Relaxed structures from a DFT study of BiPh3 adsorbed on bare Cu(111)

They can include metastable forms and reference structures, such as a clean host or a free molecule. Learned potentials proposed many of the starting structures, and made any amorphous part.

The free adsorbate (BiC18H15), relaxed in vdW-DF2:
34
BiC18H15
Bi -1.736 -0.346 -0.956
C 1.361 0.404 -1.802
C 2.387 1.131 -2.422
C 2.084 2.248 -3.208
C 0.751 2.636 -3.377
C -0.275 1.907 -2.76
C 0.022 0.789 -1.965
H 1.615 -0.457 -1.195
H 3.418 0.825 -2.289
H 2.878 2.808 -3.686
H 0.508 3.499 -3.986
H -1.303 2.225 -2.904
C -0.643 1.839 1.258
C -0.62 2.544 2.47
C -1.589 2.295 3.448
C -2.585 1.341 3.211
C -2.609 0.64 1.998
C -1.637 0.88 1.014
H 0.118 2.043 0.513
H 0.153 3.282 2.647
H -1.569 2.838 4.384
H -3.339 1.143 3.964
H -3.391 -0.095 1.834
C -0.19 -3.186 -0.982
C 0.62 -4.247 -0.554
C 1.225 -4.2 0.707
C 1.017 -3.093 1.536
C 0.209 -2.031 1.106
C -0.398 -2.069 -0.158
H -0.65 -3.242 -1.964
H 0.777 -5.102 -1.201
H 1.849 -5.02 1.04
H 1.481 -3.052 2.514
H 0.062 -1.179 1.761

A slab (BiC18Cu108H15), relaxed in rev-vdW-DF2 with the first 54 atoms held:
142
Lattice="13.2553 0 0 -6.6277 11.4794 0 0 0 30.399" pbc="T T F"
Cu 2.946 0 5.066
Cu 7.364 0 5.066
Cu 11.783 0 5.066
Cu 0.737 1.276 5.066
Cu 5.155 1.276 5.066
Cu 9.574 1.276 5.066
Cu -1.473 2.551 5.066
Cu 2.946 2.551 5.066
Cu 7.364 2.551 5.066
Cu 0.737 3.826 5.066
Cu 5.155 3.826 5.066
Cu 9.574 3.826 5.066
Cu -1.473 5.102 5.066
Cu 2.946 5.102 5.066
Cu 7.364 5.102 5.066
Cu -3.682 6.378 5.066
Cu 0.737 6.378 5.066
Cu 5.155 6.378 5.066
Cu -1.473 7.654 5.066
Cu 2.946 7.654 5.066
Cu 7.364 7.654 5.066
Cu -3.682 8.928 5.066
Cu 0.737 8.928 5.066
Cu 5.155 8.928 5.066
Cu -5.891 10.204 5.066
Cu -1.473 10.204 5.066
Cu 2.946 10.204 5.066
Cu 1.473 0 7.15
Cu 5.891 0 7.15
Cu 10.309 0 7.15
Cu -0.737 1.276 7.15
Cu 3.682 1.276 7.15
Cu 8.1 1.276 7.15
Cu 1.473 2.551 7.15
Cu 5.891 2.551 7.15
Cu 10.309 2.551 7.15
Cu -0.737 3.826 7.15
Cu 3.682 3.826 7.15
Cu 8.1 3.826 7.15
Cu -2.946 5.102 7.15
Cu 1.473 5.102 7.15
Cu 5.891 5.102 7.15
Cu -0.737 6.378 7.15
Cu 3.682 6.378 7.15
Cu 8.1 6.378 7.15
Cu -2.946 7.654 7.15
Cu 1.473 7.654 7.15
Cu 5.891 7.654 7.15
Cu -5.155 8.928 7.15
Cu -0.737 8.928 7.15
Cu 3.682 8.928 7.15
Cu -2.946 10.204 7.15
Cu 1.473 10.204 7.15
Cu 5.891 10.204 7.15
Cu 2.211 1.25 9.223
Cu 6.6 1.261 9.222
Cu 11.04 1.257 9.214
Cu -0.004 2.539 9.208
Cu 4.418 2.525 9.234
Cu 8.817 2.523 9.2
Cu 2.205 3.812 9.209
Cu 11.042 3.807 9.193
Cu -0.005 5.093 9.209
Cu 4.413 5.077 9.212
Cu 8.821 5.082 9.225
Cu 6.626 6.339 9.231
Cu 2.2 6.365 9.211
Cu 4.417 7.637 9.204
Cu 8.832 7.62 9.214
Cu -2.211 8.914 9.237
Cu 2.196 8.913 9.219
Cu 6.617 8.916 9.194
Cu -4.428 10.198 9.195
Cu -0.025 10.182 9.25
Cu 4.416 10.193 9.203
Cu -2.208 11.449 9.24
Cu 2.202 11.46 9.2
Cu 6.622 11.474 9.211
Cu 6.639 3.837 9.276
Cu -2.248 6.359 9.26
Cu -0.016 7.643 9.262
Cu 7.383 0.007 11.246
Cu 9.593 3.742 11.202
Cu -1.473 5.045 11.248
Cu 7.304 7.684 11.21
Cu -3.744 8.912 11.226
Cu 5.145 1.239 11.342
Cu 9.576 1.241 11.286
Cu 0.725 1.258 11.283
Cu 2.925 2.539 11.262
Cu 7.361 2.518 11.285
Cu 11.791 2.512 11.28
Cu 0.731 3.797 11.283
Cu 5.153 3.811 11.296
Cu 2.936 5.077 11.274
Cu 0.739 6.334 11.285
Cu 5.127 6.349 11.266
Cu -1.532 7.588 11.317
Cu 2.948 7.624 11.263
Cu 0.771 8.933 11.314
Cu 5.125 8.913 11.276
Cu 2.965 10.197 11.261
Cu 7.323 10.202 11.264
Cu -3.708 11.455 11.3
Cu 5.146 11.462 11.291
Cu 9.497 6.332 11.391
Cu -1.485 10.146 11.39
Cu 7.383 5.087 11.502
C 8.406 5.774 13.181
H 7.162 7.561 13.42
H 9.669 4.013 13.469
C -1.145 9.293 13.633
C 0.254 9.503 13.717
H 0.663 10.515 13.677
H 3.214 2.524 13.782
H -2.693 7.759 13.807
C -1.617 7.96 13.766
Bi -2.843 10.891 13.818
C 9.238 4.908 13.938
C 7.857 6.864 13.91
C 1.136 8.431 13.946
C -0.73 6.894 13.999
H 2.206 8.632 14.043
H -1.131 5.888 14.136
C 0.648 7.125 14.088
C 4.239 2.529 14.174
C 4.959 1.331 14.298
H 1.333 6.301 14.291
H 4.235 4.673 14.437
C 4.807 3.749 14.554
C 6.246 1.374 14.848
H 6.82 0.46 15.007
C 6.104 3.784 15.069
C 6.816 2.594 15.219
H 6.558 4.735 15.35
C 9.535 5.132 15.284
C 8.144 7.095 15.256
H 7.828 2.614 15.629
H 10.189 4.434 15.814
H 7.697 7.954 15.762
C 8.997 6.233 15.95
H 9.231 6.414 17

A slab (BiC18Cu108H15), relaxed in vdW-DF2 with the first 54 atoms held:
142
Lattice="13.7917 0 0 -6.8958 11.9439 0 0 0 31.629" pbc="T T F"
Cu 3.065 0 5.271
Cu 7.662 0 5.271
Cu 12.259 0 5.271
Cu 0.766 1.327 5.271
Cu 5.363 1.327 5.271
Cu 9.961 1.327 5.271
Cu -1.533 2.655 5.271
Cu 3.065 2.655 5.271
Cu 7.662 2.655 5.271
Cu 0.767 3.981 5.271
Cu 5.363 3.981 5.271
Cu 9.961 3.981 5.271
Cu -1.533 5.308 5.271
Cu 3.065 5.308 5.271
Cu 7.662 5.308 5.271
Cu -3.831 6.636 5.271
Cu 0.766 6.636 5.271
Cu 5.363 6.636 5.271
Cu -1.533 7.963 5.271
Cu 3.065 7.963 5.271
Cu 7.662 7.963 5.271
Cu -3.831 9.289 5.271
Cu 0.767 9.289 5.271
Cu 5.363 9.289 5.271
Cu -6.13 10.617 5.271
Cu -1.533 10.617 5.271
Cu 3.065 10.617 5.271
Cu 1.533 0 7.439
Cu 6.13 0 7.439
Cu 10.726 0 7.439
Cu -0.766 1.327 7.439
Cu 3.831 1.327 7.439
Cu 8.428 1.327 7.439
Cu 1.533 2.655 7.439
Cu 6.13 2.655 7.439
Cu 10.726 2.655 7.439
Cu -0.766 3.981 7.439
Cu 3.831 3.981 7.439
Cu 8.428 3.981 7.439
Cu -3.065 5.308 7.439
Cu 1.533 5.308 7.439
Cu 6.13 5.308 7.439
Cu -0.767 6.636 7.439
Cu 3.831 6.636 7.439
Cu 8.428 6.636 7.439
Cu -3.065 7.963 7.439
Cu 1.533 7.963 7.439
Cu 6.13 7.963 7.439
Cu -5.363 9.289 7.439
Cu -0.767 9.289 7.439
Cu 3.831 9.289 7.439
Cu -3.065 10.617 7.439
Cu 1.533 10.617 7.439
Cu 6.13 10.617 7.439
Cu 2.288 1.29 9.601
Cu 6.878 1.3 9.578
Cu 11.483 1.301 9.583
Cu -0.017 2.629 9.58
Cu 4.59 2.63 9.595
Cu 9.176 2.631 9.582
Cu 2.278 3.952 9.584
Cu 6.892 3.976 9.63
Cu 11.477 3.959 9.578
Cu -0.017 5.283 9.585
Cu 4.584 5.272 9.585
Cu 9.139 5.276 9.636
Cu -2.322 6.601 9.592
Cu 2.283 6.609 9.582
Cu 6.893 6.577 9.624
Cu -0.017 7.935 9.582
Cu 4.582 7.938 9.57
Cu 9.182 7.938 9.601
Cu -2.336 9.258 9.603
Cu 2.289 9.263 9.582
Cu 6.883 9.261 9.585
Cu -4.614 10.584 9.581
Cu -0.013 10.59 9.573
Cu 4.581 10.595 9.582
Cu -2.325 11.915 9.589
Cu 2.286 11.915 9.585
Cu 6.89 11.9 9.599
Cu 0.73 1.293 11.725
Cu 5.348 1.284 11.74
Cu 9.95 1.273 11.744
Cu 3.034 2.619 11.74
Cu 7.648 2.569 11.708
Cu 0.736 3.943 11.747
Cu 5.319 3.933 11.749
Cu 9.97 3.916 11.714
Cu 3.023 5.266 11.746
Cu 0.743 6.589 11.744
Cu 5.28 6.618 11.692
Cu 9.947 6.591 11.731
Cu -1.544 7.917 11.725
Cu 3.024 7.928 11.75
Cu 7.629 7.927 11.706
Cu 0.753 9.251 11.728
Cu 5.326 9.255 11.731
Cu -1.528 10.581 11.706
Cu 0.753 11.891 11.748
Cu 12.244 2.607 11.753
Cu -1.551 5.258 11.753
Cu -3.869 9.272 11.822
Cu 3.043 10.576 11.755
Cu 7.636 10.574 11.786
Cu -3.846 11.893 11.764
Cu 5.343 11.898 11.75
Cu 7.615 5.26 12.072
C 7.397 5.146 14.059
H 8.712 3.436 14.319
H 6.044 6.837 14.257
H -1.228 9.605 14.57
Bi -4.721 9.968 14.558
H 1.256 1.067 14.834
C 8.079 4.165 14.815
C 6.594 6.06 14.779
C -1.616 8.651 14.904
C 3.199 0.105 14.956
C 2.322 1.205 14.994
C -2.998 8.433 15.028
H 0.361 7.813 15.093
C 4.567 0.332 15.181
C 2.803 2.503 15.223
H 2.111 3.337 15.236
C -0.703 7.626 15.194
H -1.621 11.458 15.177
C 5.05 1.629 15.413
C 4.171 2.719 15.427
C -3.45 7.166 15.435
H 9.281 6.959 15.533
H 6.109 1.788 15.573
H 4.552 3.72 15.593
C -1.162 6.365 15.593
C -2.538 6.137 15.712
H -0.457 5.57 15.802
H -2.908 5.164 16.012
C 7.97 4.103 16.211
C 6.482 6.004 16.176
H 5.859 6.725 16.693
H 8.51 3.337 16.757
C 7.171 5.023 16.9
H 7.087 4.977 17.978
